Relaxed point defects in InAsSe (Pnma)

Each is one defect in a periodic cell, named by the atoms that it adds and removes. Nearby atoms may have rearranged, and its site needn't be the most stable one. Unless it was free, the lattice is the bulk crystal's, which may come from another functional.

One interstitial F atom (As16FIn16Se16, charge -1), loosely relaxed in r2SCAN+rVV10:
49
Lattice="7.499 -7.7895 0 7.499 7.7895 0 0 0 11.0011" pbc="T T T"
F 6.111 4.86 0.495
As 3.782 -2.922 0.822
In 8.553 -2.917 0.795
As 11.134 -2.916 0.826
As 11.336 0.926 0.813
As 3.842 1.024 0.827
In 8.762 0.832 0.9
In 1.263 1.122 0.916
In 8.653 4.871 0.959
Se 7.021 -4.849 1.648
Se 7.027 -0.978 1.649
Se 7.362 2.762 1.829
Se 7.347 6.979 1.814
Se 3.389 -0.986 3.81
Se 10.884 -0.967 3.82
Se 3.373 2.909 3.829
Se 10.891 2.918 3.814
In 4.959 4.865 4.547
In 4.972 -2.925 4.564
In 4.965 0.963 4.562
In 12.471 0.978 4.566
As 7.572 -6.792 4.666
As 7.571 -2.922 4.677
As 7.568 0.954 4.663
As 7.56 4.873 4.655
As 7.441 2.909 6.331
As 7.442 6.82 6.334
As 7.445 -4.869 6.362
In 2.543 -0.968 6.437
As 7.446 -0.984 6.357
In 10.049 -0.969 6.449
In 10.039 2.924 6.438
In 10.047 -4.865 6.463
Se 4.121 -2.915 7.182
Se 11.642 -2.914 7.177
Se 4.131 0.975 7.189
Se 11.63 0.984 7.19
Se 7.7 -2.925 9.202
Se 8.039 4.857 9.244
Se 7.87 -6.824 9.329
Se 7.852 0.974 9.323
In 6.214 -4.926 10.016
In 6.214 -0.93 10.022
As 11.243 -0.993 10.135
As 3.744 2.946 10.144
In 13.871 -1.087 10.191
As 3.629 -0.943 10.181
As 11.123 2.907 10.17
In 6.371 3.024 10.204

One interstitial F atom (As16FIn16Se16, charge +1), loosely relaxed in r2SCAN+rVV10:
49
Lattice="7.499 -7.7895 0 7.499 7.7895 0 0 0 11.0011" pbc="T T T"
As 11.061 -2.921 0.412
As 3.959 0.946 0.816
As 11.457 0.988 0.824
As 3.967 -2.922 0.87
In 1.361 0.962 0.929
In 8.861 0.991 0.92
In 8.865 4.879 0.98
In 8.552 -2.909 1.307
Se 7.144 -0.824 1.741
Se 7.297 2.916 1.703
F 4.851 4.894 1.729
Se 7.283 6.833 1.71
Se 7.159 -4.999 1.757
Se 3.287 -0.976 3.839
Se 10.762 -0.964 3.788
Se 3.278 2.886 3.802
Se 10.811 2.895 3.817
In 4.875 4.865 4.43
In 4.865 -2.929 4.577
In 12.373 0.949 4.6
In 4.88 0.964 4.586
As 7.471 -6.826 4.734
As 7.465 -2.93 4.696
As 7.476 0.977 4.722
As 7.476 4.875 4.685
As 7.383 -4.859 6.389
In 9.99 -4.849 6.426
As 7.369 -0.998 6.375
In 9.969 -0.999 6.411
As 7.352 2.94 6.371
In 9.953 2.938 6.437
As 7.353 6.787 6.385
In 2.462 -0.976 6.474
Se 11.582 -2.911 7.143
Se 4.055 -2.925 7.204
Se 4.047 0.982 7.231
Se 11.501 0.971 7.217
Se 8.002 -6.822 9.312
Se 8.006 0.973 9.299
Se 8.038 4.865 9.336
Se 8.133 -2.93 9.504
In 6.452 -0.984 10.038
As 11.358 -0.816 10.021
As 3.866 2.758 10.016
In 6.45 -4.861 10.063
In 13.973 -0.994 10.111
In 6.482 2.936 10.112
As 3.846 -1.015 10.162
As 11.342 2.963 10.167

One interstitial F atom (As16FIn16Se16, atomic moments summing to 0.6 μB), loosely relaxed in r2SCAN+rVV10:
49
Lattice="7.499 -7.7895 0 7.499 7.7895 0 0 0 11.0011" pbc="T T T"
As 10.715 -2.936 0.326
As 3.99 0.931 0.769
As 11.469 1.007 0.811
As 3.988 -2.91 0.864
In 1.38 0.975 0.938
In 8.877 4.877 0.915
In 8.858 0.979 0.954
F 4.712 4.873 1.542
Se 7.171 -0.872 1.745
Se 7.3 2.94 1.709
Se 7.306 6.819 1.724
Se 7.212 -4.96 1.767
In 8.808 -2.897 2.373
Se 3.227 -0.969 3.783
Se 10.772 -0.944 3.753
Se 3.261 2.866 3.772
Se 10.733 2.897 3.773
In 4.896 4.855 4.242
In 4.77 -2.928 4.533
In 4.882 0.917 4.525
In 12.377 1.015 4.554
As 7.478 4.874 4.636
As 7.476 -6.815 4.695
As 7.476 0.968 4.682
As 7.372 -2.932 4.832
As 7.303 2.94 6.322
As 7.302 6.784 6.339
As 7.408 -4.92 6.432
In 10.023 -4.843 6.434
In 2.404 -0.962 6.429
In 10.007 -0.998 6.408
As 7.397 -0.94 6.418
In 9.899 2.925 6.413
Se 11.638 -2.908 7.04
Se 3.983 -2.922 7.154
Se 4.048 0.942 7.151
Se 11.514 1.012 7.151
Se 7.968 -6.854 9.338
Se 8.002 1.001 9.331
Se 7.973 4.876 9.329
Se 8.327 -2.937 9.393
As 11.304 -0.791 10.014
As 3.83 2.727 9.974
In 6.606 -4.747 10.15
In 6.618 -1.098 10.11
As 3.967 -1.045 10.139
In 6.42 2.934 10.145
In 13.892 -0.997 10.174
As 11.46 2.98 10.172
